Relaxed surfaces of NaAg3Ta4O12 (R3c)

Miller indices refer to the conventional cell with roughly a = 11.0 Å, c = 13.7 Å. A slab's termination, or an adsorbate's site, needn't be the most stable one. Unless it was free, the lattice is the bulk crystal's, which may come from another functional.

A (10-14) slab (24 Ag, 8 Na, 96 O and 32 Ta atoms), relaxed in r2SCAN with the first 48 atoms held:
160
Lattice="11.0336 0 0 0 13.5366 0 0 0 27.6471" pbc="T T F"
O 3.985 1.445 12.108
O 9.511 1.454 12.081
O 1.523 8.223 12.081
O 7.049 8.214 12.108
O 1.197 0.923 12.272
O 6.725 0.913 12.306
O 4.308 7.681 12.306
O 9.837 7.692 12.272
Ag 0.003 5.718 13.039
O 2.443 5.701 13.01
O 7.937 5.706 13.015
O 3.097 12.475 13.015
O 8.59 12.469 13.01
Ag 11.03 12.486 13.039
Ta 0 2.341 13.061
Ta 5.5 2.349 13.06
Na 5.517 5.746 13.121
Ta 0 9.109 13.061
Ta 5.534 9.118 13.06
Na 5.517 12.515 13.121
O 4.305 3.736 13.722
O 9.828 3.728 13.74
O 1.206 10.497 13.74
O 6.728 10.505 13.722
O 1.535 3.192 13.933
O 7.058 3.203 13.907
O 3.976 9.972 13.907
O 9.498 9.96 13.933
O 5.191 1.181 14.609
O 10.704 1.226 14.639
O 5.843 7.949 14.609
O 0.329 7.994 14.639
Ag 2.757 1.217 14.655
Ag 8.273 1.223 14.653
Ta 2.743 4.623 14.674
Ta 8.274 4.595 14.684
Ag 2.761 7.991 14.653
Ag 8.276 7.986 14.655
Ta 2.76 11.364 14.684
Ta 8.291 11.392 14.674
O 3.994 5.998 15.309
O 9.501 5.988 15.337
O 1.532 12.757 15.337
O 7.04 12.766 15.309
O 1.208 5.456 15.534
O 6.714 5.466 15.5
O 4.32 12.235 15.5
O 9.825 12.224 15.534
O 2.716 1.829 6.835
O 8.318 8.597 6.835
O 8.318 1.531 7.019
O 2.715 8.299 7.019
Ag 1.376 0.252 7.164
Ag 9.657 7.02 7.164
Ag 2.626 6.046 7.766
Ag 8.407 12.815 7.766
O 10.839 5.729 8.225
O 0.194 12.497 8.225
O 4.924 5.695 8.346
O 6.11 12.463 8.346
Ta 2.848 2.457 8.529
Ta 8.376 2.474 8.534
Ta 2.658 9.243 8.534
Ta 8.185 9.225 8.529
Ag 5.567 0.988 8.658
O 7.117 3.848 8.735
Ag 5.467 7.757 8.658
O 3.917 10.616 8.735
O 1.743 3.923 8.796
O 9.291 10.692 8.796
O 4.614 2.955 8.939
O 6.419 9.724 8.939
O 10.116 3.044 8.97
O 0.917 9.812 8.97
Ta 0.032 4.714 9.725
Ta 5.571 4.663 9.732
Ta 5.463 11.431 9.732
Ta 11.002 11.482 9.725
O 2.344 1.167 9.796
O 7.943 1.174 9.815
O 3.09 7.942 9.815
O 8.69 7.936 9.796
Na 11.032 1.214 10.152
Na 0.001 7.983 10.152
O 6.765 5.953 10.518
O 4.269 12.722 10.518
O 1.233 5.984 10.555
O 9.801 12.752 10.555
O 9.506 5.406 10.686
O 1.528 12.175 10.686
O 3.991 5.349 10.804
O 7.043 12.117 10.804
Ta 2.779 0.027 11.443
Ta 8.196 0.019 11.442
O 0.359 3.392 11.417
Ta 2.837 6.787 11.442
Ta 8.255 6.795 11.443
O 10.675 10.16 11.417
Ag 2.746 3.455 11.481
O 5.85 3.45 11.456
Ag 8.25 3.458 11.483
Ag 2.784 10.227 11.483
O 5.183 10.218 11.456
Ag 8.288 10.224 11.481
Na 11.016 3.435 15.974
Na 0.017 10.203 15.974
Ag 5.465 3.458 16.128
Ag 5.569 10.226 16.128
Ta 0.026 0.113 16.184
Ta 5.531 0.121 16.191
Ta 5.503 6.889 16.191
Ta 11.008 6.881 16.184
O 3.084 3.494 16.287
O 8.64 3.494 16.268
O 2.394 10.263 16.268
O 7.95 10.263 16.287
O 1.208 1.541 16.921
O 6.736 1.568 16.885
O 4.298 8.336 16.885
O 9.825 8.309 16.921
O 4.039 0.953 17.176
O 9.573 0.96 17.178
O 1.461 7.729 17.178
O 6.995 7.721 17.176
O 10.65 5.583 17.729
O 0.384 12.352 17.729
O 5.116 5.777 17.84
O 5.918 12.546 17.84
Ta 2.778 2.202 17.922
Ta 8.297 2.204 17.906
Ta 2.736 8.972 17.906
Ta 8.255 8.97 17.922
O 7.372 3.883 18.739
O 3.662 10.651 18.739
O 1.829 3.88 18.785
O 9.204 10.648 18.785
O 9.953 2.949 19.002
O 4.42 2.961 18.979
Ag 8.322 5.847 18.979
Ag 2.73 5.882 18.982
O 1.081 9.718 19.002
O 6.614 9.729 18.979
Ag 2.711 12.616 18.979
Ag 8.304 12.65 18.982
Ta 0.055 4.448 19.132
Ta 5.582 4.437 19.066
Ta 5.452 11.205 19.066
Ta 10.979 11.216 19.132
O 7.761 1.162 19.339
O 3.272 7.93 19.339
O 2.264 1.142 19.359
O 8.769 7.91 19.359
Ag 10.923 0.882 19.815
Ag 0.111 7.651 19.815
Na 5.536 0.847 19.883
Na 5.498 7.615 19.883
O 5.502 5.336 20.591
O 10.943 5.47 20.598
O 5.531 12.104 20.591
O 0.091 12.238 20.598

A (10-10) slab (24 Ag, 8 Na, 96 O and 32 Ta atoms), relaxed in r2SCAN with the first 72 atoms held:
160
Lattice="11.0336 0 0 0 13.7206 0 0 0 27.0941" pbc="T T F"
Ta 8.26 4.644 11.15
Ta 2.774 11.504 11.15
O 5.843 1.133 11.182
O 0.329 1.176 11.15
Ag 2.761 1.188 11.158
Ag 8.276 1.188 11.164
Ta 2.757 4.644 11.179
Ag 2.757 8.049 11.164
O 5.191 7.993 11.182
Ag 8.273 8.049 11.158
O 10.704 8.036 11.15
Ta 8.277 11.504 11.179
O 9.822 3.448 11.663
O 4.311 3.463 11.677
O 1.211 10.308 11.663
O 6.723 10.323 11.677
O 1.541 3.442 12.227
O 7.052 3.463 12.247
O 3.982 10.323 12.247
O 9.492 10.303 12.227
Ta 11.016 2.357 12.745
Ta 0.017 9.217 12.745
Ta 5.517 2.355 12.753
O 3.097 5.735 12.755
O 8.59 5.729 12.758
Na 5.517 5.848 12.753
Ag 11.03 5.762 12.752
Ta 5.517 9.215 12.753
Ag 0.003 12.622 12.752
O 2.443 12.589 12.758
O 7.937 12.595 12.755
Na 5.517 12.708 12.753
O 3.994 1.133 13.256
O 9.501 1.155 13.274
O 1.532 8.016 13.274
O 7.04 7.993 13.256
O 6.714 1.133 13.82
O 1.208 1.161 13.841
O 4.32 7.993 13.82
O 9.825 8.022 13.841
Ta 2.743 0.07 14.335
Ag 2.756 3.475 14.343
O 5.188 3.463 14.336
Ag 8.274 3.475 14.349
Ta 8.291 6.93 14.335
Ag 2.759 10.335 14.349
O 5.846 10.323 14.336
Ag 8.278 10.335 14.343
Ta 8.274 0.07 14.364
O 10.708 3.42 14.368
Ta 2.76 6.93 14.364
O 0.326 10.28 14.368
O 6.728 5.735 14.848
O 4.305 12.595 14.848
O 1.206 5.749 14.862
O 9.828 12.61 14.862
O 3.976 5.729 15.412
O 9.498 5.749 15.432
O 1.535 12.61 15.432
O 7.058 12.589 15.412
O 3.073 1.155 15.943
Ag 5.513 1.188 15.937
O 8.614 1.161 15.94
Na 0 1.275 15.938
Ta 0 4.641 15.938
Ta 5.534 4.644 15.93
O 2.42 8.022 15.94
Ag 5.52 8.049 15.937
O 7.96 8.016 15.943
Na 0 8.135 15.938
Ta 0 11.502 15.938
Ta 5.5 11.504 15.93
O 2.901 2.927 6.586
O 8.34 2.874 6.56
O 2.694 9.734 6.56
O 8.133 9.788 6.586
Ag 7.025 4.451 6.946
Ag 1.643 4.562 6.942
Ag 4.009 11.311 6.946
Ag 9.391 11.422 6.942
O 0.416 5.769 8.036
O 5.915 5.764 8.039
O 5.118 12.624 8.039
O 10.618 12.63 8.036
Ta 2.812 2.192 8.244
Ta 8.315 2.154 8.229
Ta 2.719 9.014 8.229
Ta 8.222 9.052 8.244
O 1.521 0.893 8.409
O 7.038 0.852 8.429
O 3.996 7.712 8.429
O 9.512 7.753 8.409
O 4.459 1.519 8.827
O 9.977 1.541 8.799
O 1.057 8.401 8.799
O 6.575 8.38 8.827
Ag 5.482 3.57 9.345
Ag 5.551 10.431 9.345
Ta 5.45 6.784 9.485
Ta 10.965 6.795 9.452
Ta 5.584 13.644 9.485
Ta 0.068 13.655 9.452
O 2.332 3.429 9.579
O 7.913 3.42 9.575
O 3.121 10.28 9.575
O 8.701 10.289 9.579
Na 11.031 3.575 9.672
Na 0.003 10.436 9.672
O 4.06 5.612 10.124
O 9.579 5.597 10.096
O 1.455 12.457 10.096
O 6.974 12.473 10.124
O 1.305 5.835 10.599
O 6.832 5.853 10.622
O 4.202 12.713 10.622
O 9.729 12.695 10.599
O 6.98 3.343 16.389
O 4.053 10.203 16.389
O 1.481 3.37 16.556
O 9.553 10.23 16.556
O 4.346 3.491 17.031
O 9.824 3.531 16.994
O 1.209 10.391 16.994
O 6.688 10.352 17.031
O 0.376 5.865 17.505
O 10.658 12.725 17.505
Ta 2.843 2.456 17.625
Ta 8.299 2.547 17.61
O 5.944 5.713 17.551
Ta 8.19 9.316 17.625
Ta 2.734 9.407 17.61
O 5.09 12.574 17.551
Ag 2.791 5.764 17.653
Ag 8.243 12.624 17.653
O 1.635 0.91 18.335
O 7.149 0.961 18.258
Ag 8.36 5.703 18.316
O 3.884 7.821 18.258
O 9.399 7.771 18.335
Ag 2.673 12.564 18.316
O 9.721 1.501 18.703
O 1.313 8.361 18.703
Ta 5.559 0.148 18.839
O 4.229 1.45 18.848
Ta 5.474 7.008 18.839
O 6.805 8.311 18.848
Ta 11.009 0.221 18.911
O 7.736 3.669 18.936
Ta 0.025 7.081 18.911
O 3.298 10.53 18.936
O 2.599 3.565 19.084
O 8.435 10.425 19.084
Na 5.36 3.817 19.501
Na 5.673 10.678 19.501
Ag 1.407 4.835 20.14
Ag 9.626 11.695 20.14
O 5.248 6.048 20.312
O 5.785 12.908 20.312
O 0.025 6.336 20.568
O 11.009 13.196 20.568

A (01-12) slab (12 Ag, 4 Na, 48 O and 16 Ta atoms), relaxed in r2SCAN with the first 32 atoms held:
80
Lattice="7.842 0 0 0 11.0336 0 0 0 25.7273" pbc="T T F"
Ag 1.895 0.003 11.504
O 1.909 2.443 11.474
Ta 7.77 2.743 11.531
Ta 3.849 2.774 11.531
O 5.83 3.073 11.474
Ag 5.816 5.513 11.504
O 1.909 7.937 11.481
Ta 3.825 8.277 11.513
Ta 7.746 8.274 11.513
O 5.83 8.614 11.481
Na 5.765 0 11.574
Na 1.844 5.517 11.574
O 7.534 1.208 12.705
O 3.613 4.308 12.705
O 7.568 6.714 12.694
O 3.647 9.837 12.694
O 4.105 1.523 13.023
O 0.184 3.994 13.023
O 4.078 7.049 13.031
O 0.157 9.501 13.031
O 1.869 5.843 14.232
O 5.79 10.708 14.232
Ta 3.801 0 14.309
O 1.87 0.329 14.286
Ag 1.856 2.761 14.292
Ag 5.777 2.756 14.292
O 5.791 5.188 14.286
Ta 3.807 5.534 14.315
Ta 7.722 5.517 14.309
Ag 1.852 8.276 14.288
Ag 5.773 8.274 14.288
Ta 7.728 11.016 14.315
O 4.022 1.652 7.702
O 0.101 3.865 7.702
O 4.004 7.162 7.72
O 0.083 9.389 7.72
Ag 5.982 2.727 7.985
Ag 2.061 2.79 7.985
Ag 5.962 8.247 7.996
Ag 2.041 8.304 7.996
O 1.943 0.169 8.58
O 5.864 5.347 8.58
O 1.942 5.681 8.604
O 5.863 10.87 8.604
Ta 3.956 0.199 8.861
Ta 0.035 5.317 8.861
Ta 3.952 5.692 8.859
Ta 0.031 10.858 8.859
O 7.628 1.619 9.898
O 3.707 3.898 9.898
O 7.658 7.134 9.894
O 3.737 9.417 9.894
O 4.116 1.099 10.446
O 0.194 4.417 10.446
O 4.033 6.593 10.459
O 0.111 9.958 10.459
O 7.511 1.628 15.395
O 3.59 3.889 15.395
O 7.561 7.181 15.382
O 3.64 9.37 15.382
O 3.927 1.094 15.946
O 0.006 4.423 15.946
O 3.989 6.632 15.958
O 0.068 9.919 15.958
Ta 7.714 2.595 16.953
Ta 3.793 2.922 16.953
Ta 7.682 8.091 16.988
Ta 3.761 8.46 16.988
O 1.801 2.42 17.15
O 5.722 3.097 17.15
Na 5.763 5.519 17.331
O 5.797 8.218 17.311
O 1.876 8.332 17.311
Na 1.841 11.032 17.331
Ag 5.663 0.094 18.098
Ag 1.742 5.423 18.098
O 0.005 6.631 18.089
O 3.926 9.919 18.089
O 7.414 1.271 18.184
O 3.493 4.245 18.184

A (11-20) slab (12 Ag, 4 Na, 48 O and 16 Ta atoms), relaxed in r2SCAN with the first 32 atoms held:
80
Lattice="7.842 0 0 0.16 11.1456 0 0 0 25.6222" pbc="T T F"
O 5.933 2.8 11.081
O 6.013 8.366 11.105
Ag 1.985 0.038 11.417
Ag 5.906 0.038 11.422
Ta 0.096 2.832 11.418
Ta 4.017 2.832 11.421
Ag 2.069 5.607 11.419
Ag 5.99 5.607 11.421
Ta 0.152 8.422 11.404
Ta 4.073 8.422 11.436
O 2.092 8.366 11.735
O 2.012 2.8 11.758
O 4.168 1.245 12.637
O 7.685 4.35 12.646
O 4.276 6.823 12.643
O 7.738 9.915 12.655
O 7.653 1.583 12.972
O 4.195 4.013 12.981
O 7.714 7.152 12.967
O 4.309 9.596 12.97
O 1.971 0.032 13.849
O 2.052 5.551 13.852
Ta 0.04 0.055 14.178
Ta 3.955 0.062 14.195
Ag 5.947 2.823 14.182
Na 2.077 2.893 14.178
Ta 0.114 5.635 14.161
Ta 4.041 5.628 14.178
Ag 2.106 8.396 14.175
Na 6.078 8.466 14.178
O 5.972 5.605 14.507
O 6.053 11.124 14.504
O 7.67 7.161 7.618
Ag 6.007 8.408 7.647
O 4.348 9.66 7.596
O 0.181 1.697 7.677
O 3.853 4.008 7.662
Ag 2.022 2.852 7.757
O 2.147 10.997 8.34
O 2.024 5.794 8.35
Na 2.112 8.398 8.356
Na 5.92 2.837 8.527
O 5.93 0.239 8.686
O 5.943 5.41 8.715
Ta 0.03 0.246 8.774
Ta 3.997 5.441 8.8
Ta 0.149 5.78 8.775
Ta 4.029 11.035 8.766
O 3.804 1.704 9.776
O 0.222 3.935 9.795
O 3.822 7.275 9.789
O 0.363 9.517 9.798
O 3.906 10.069 10.339
O 0.222 1.132 10.381
O 3.794 4.496 10.38
O 0.281 6.718 10.356
O 3.708 1.73 15.224
O 0.317 3.919 15.215
O 3.879 7.313 15.219
O 0.318 9.48 15.218
O 0.253 1.163 15.786
O 3.755 4.479 15.803
O 0.314 6.74 15.792
O 3.864 10.065 15.813
Ta 3.947 2.647 16.805
O 5.932 2.825 16.807
Ta 0.087 3.026 16.793
Ta 4.03 8.222 16.816
O 6.017 8.41 16.798
Ta 0.165 8.589 16.816
O 2.009 2.814 17.237
Ag 2.057 5.621 17.329
O 2.095 8.388 17.267
Ag 1.977 0.038 17.375
Ag 5.892 0.048 17.821
Ag 5.984 5.619 17.822
O 4.071 1.215 17.968
O 7.797 4.452 17.955
O 4.176 6.791 17.97
O 7.877 10.03 17.961
